Relaxed structures: Ge/Si0.34375Ge0.65625 on Ge0.875Sn0.125(001)

Each layer is strained to the substrate's lattice, and an alloy is one quasirandom cell.

Bulk Si0.34375Ge0.65625, strained in its (001) plane (21 Ge and 11 Si atoms), relaxed in r2SCAN+rVV10:
32
Lattice="8.1473 0 0 0 8.1473 0 0 0 10.8512" pbc="T T T"
Ge 4.106 4.088 0.702
Ge 8.115 4.093 0.696
Ge 0.004 8.129 0.671
Ge 4.07 8.133 0.677
Ge 2.033 4.102 2.07
Si 6.115 4.103 2.069
Ge 2.028 8.117 2.062
Ge 6.119 8.119 2.061
Ge 2.007 2.028 3.439
Ge 6.142 2.065 3.417
Si 2.033 6.118 3.415
Si 6.116 6.085 3.394
Ge 4.078 6.134 4.73
Ge 4.079 2.013 4.789
Si 8.144 2.04 4.809
Ge 8.144 6.106 4.753
Si 8.118 0.011 6.098
Si 0.026 4.062 6.105
Ge 4.046 4.089 6.126
Si 4.103 8.131 6.117
Si 2.006 4.1 7.449
Ge 6.141 4.1 7.448
Ge 2.033 8.121 7.427
Si 6.115 8.12 7.425
Ge 6.113 2.006 8.779
Ge 2.032 2.065 8.787
Si 2.028 6.084 8.774
Si 6.118 6.139 8.767
Ge 4.078 6.105 10.107
Ge 8.142 6.11 10.112
Ge 4.078 2.042 10.17
Ge 8.142 2.038 10.176

A superlattice of the two layers (81 Ge and 15 Si atoms), relaxed in r2SCAN:
96
Lattice="8.1473 0 0 0 8.1473 0 0 0 32.9976" pbc="T T T"
Ge 8.14 0.02 0.686
Ge 4.074 4.081 0.725
Ge 8.146 4.051 0.7
Ge 4.08 8.138 0.713
Ge 2.031 -0.001 2.088
Ge 2.031 4.073 2.101
Ge 6.116 4.073 2.103
Ge 6.117 8.146 2.1
Ge 2.037 2.034 3.488
Ge 6.111 2.036 3.493
Ge 2.03 6.113 3.488
Ge 6.118 6.11 3.493
Ge 0.001 2.036 4.884
Ge 4.073 2.036 4.883
Ge 0.001 6.112 4.889
Ge 4.073 6.112 4.876
Ge 0 0.001 6.278
Ge 0.001 4.073 6.277
Ge 4.073 4.075 6.273
Ge 4.074 8.146 6.274
Ge 2.038 0 7.667
Ge 6.11 0 7.667
Ge 2.038 4.075 7.667
Ge 6.11 4.075 7.668
Ge 2.038 2.037 9.058
Ge 6.11 2.036 9.06
Ge 2.037 6.112 9.06
Ge 6.111 6.112 9.062
Ge 4.073 2.036 10.45
Ge 0.002 2.036 10.451
Ge 0.002 6.113 10.454
Ge 4.073 6.113 10.453
Ge 0.004 0.002 11.849
Ge 4.071 0.003 11.847
Ge 0.001 4.073 11.842
Ge 4.073 4.072 11.838
Ge 2.039 0.003 13.25
Ge 6.109 0.003 13.235
Ge 2.04 4.072 13.233
Ge 6.108 4.072 13.229
Ge 2.039 2.047 14.64
Ge 6.109 2.041 14.628
Ge 2.041 6.102 14.631
Ge 6.107 6.108 14.618
Ge 4.08 2.045 16.031
Ge 8.142 2.048 16.024
Ge 4.08 6.104 16.024
Ge 8.142 6.102 16.006
Ge 4.101 4.076 17.439
Ge 8.12 4.083 17.427
Ge 4.078 8.146 17.408
Ge 8.144 8.14 17.384
Ge 2.032 4.095 18.807
Si 6.116 4.096 18.796
Ge 2.025 8.124 18.78
Ge 6.123 8.125 18.791
Si 2.032 6.121 20.133
Si 6.117 6.083 20.113
Ge 2.004 2.024 20.172
Ge 6.145 2.066 20.15
Ge 4.078 6.136 21.448
Ge 4.079 2.011 21.516
Si 8.144 2.039 21.54
Ge 8.144 6.106 21.472
Si 8.117 0.009 22.819
Si 0.026 4.063 22.826
Ge 4.045 4.091 22.845
Si 4.104 8.129 22.839
Ge 2.033 8.119 24.145
Si 6.115 8.118 24.142
Si 2.005 4.102 24.168
Ge 6.142 4.101 24.166
Ge 6.114 2.004 25.495
Ge 2.032 2.065 25.503
Si 2.027 6.084 25.49
Si 6.118 6.141 25.483
Ge 4.077 6.106 26.819
Ge 8.142 6.113 26.827
Ge 4.077 2.041 26.885
Ge 8.142 2.035 26.894
Ge 0.006 8.127 28.244
Ge 4.066 8.131 28.24
Ge 4.107 4.09 28.262
Ge 8.112 4.095 28.256
Ge 2.032 4.105 29.622
Si 6.114 4.105 29.63
Ge 2.034 8.114 29.639
Ge 6.113 8.115 29.624
Ge 2.01 2.041 30.996
Ge 6.138 2.065 30.969
Si 2.037 6.105 30.984
Si 6.11 6.083 30.958
Ge 4.079 2.042 32.346
Si 8.141 2.042 32.342
Ge 4.079 6.103 32.304
Ge 8.142 6.103 32.303
